Relaxed surfaces of CaSc6PtI12 (R-3)

Miller indices refer to the conventional cell with roughly a = 14.8 Å, c = 10.3 Å. A slab's termination, or an adsorbate's site, needn't be the most stable one. Unless it was free, the lattice is the bulk crystal's, which may come from another functional.

A (11-20) slab (1 Ca, 12 I, 1 Pt and 6 Sc atoms), relaxed in r2SCAN+rVV10:
20
Lattice="9.2833 0 0 3.9044 9.6692 0 0 0 23.1414" pbc="T T F"
I 2.982 4.405 7.565
I 8.537 5.943 8.626
I 9.448 1.917 9.166
Sc 11.243 6.319 9.521
I 4.747 7.332 9.762
Sc 2.8 2.989 10.082
I 5.752 3.355 10.455
I 10.279 8.828 10.941
Sc 8.779 4.247 11
Ca 0 0 11.571
Pt 1.952 4.835 11.571
Sc 4.409 5.422 12.142
I 2.909 0.841 12.201
I 7.436 6.314 12.687
Sc 10.388 6.68 13.059
I 8.441 2.337 13.38
Sc 1.945 3.351 13.62
I 3.739 7.752 13.975
I 4.651 3.726 14.515
I 10.206 5.264 15.576

A (11-20) slab with CO added as an adsorbate (1 C, 1 Ca, 12 I, 1 O, 1 Pt and 6 Sc atoms), relaxed in r2SCAN+rVV10 with the first 13 atoms held:
22
Lattice="9.2833 0 0 3.9044 9.6692 0 0 0 23.1414" pbc="T T F"
I 2.982 4.405 6.315
I 8.537 5.943 7.376
I 9.448 1.917 7.916
Sc 11.243 6.319 8.271
I 4.747 7.332 8.512
Sc 2.8 2.989 8.832
I 5.752 3.355 9.205
Sc 8.779 4.247 9.75
I 10.279 8.828 9.691
Ca 0 0 10.321
Pt 1.952 4.835 10.321
Sc 4.409 5.422 10.892
I 2.909 0.841 10.951
I 7.439 6.323 11.422
Sc 10.389 6.678 11.81
I 8.405 2.35 12.093
Sc 1.937 3.331 12.404
I 3.739 7.763 12.726
I 4.679 3.768 13.263
C 1.914 1.868 14.277
I 10.182 5.307 14.333
O 1.908 1.18 15.172

A (11-20) slab with CO added as an adsorbate (1 C, 1 Ca, 12 I, 1 O, 1 Pt and 6 Sc atoms), relaxed in r2SCAN+rVV10 with the first 13 atoms held:
22
Lattice="9.2833 0 0 3.9044 9.6692 0 0 0 23.1414" pbc="T T F"
I 2.982 4.405 6.315
I 8.537 5.943 7.376
I 9.448 1.917 7.916
Sc 11.243 6.319 8.271
I 4.747 7.332 8.512
Sc 2.8 2.989 8.832
I 5.752 3.355 9.205
Sc 8.779 4.247 9.75
I 10.279 8.828 9.691
Ca 0 0 10.321
Pt 1.952 4.835 10.321
Sc 4.409 5.422 10.892
I 2.909 0.841 10.951
I 7.427 6.283 11.42
Sc 10.385 6.699 11.829
I 8.445 2.33 12.13
Sc 1.947 3.35 12.371
I 3.778 7.734 12.714
O 9.555 8.591 13.199
I 4.657 3.712 13.253
C 9.044 9.387 13.823
I 10.221 5.222 14.339
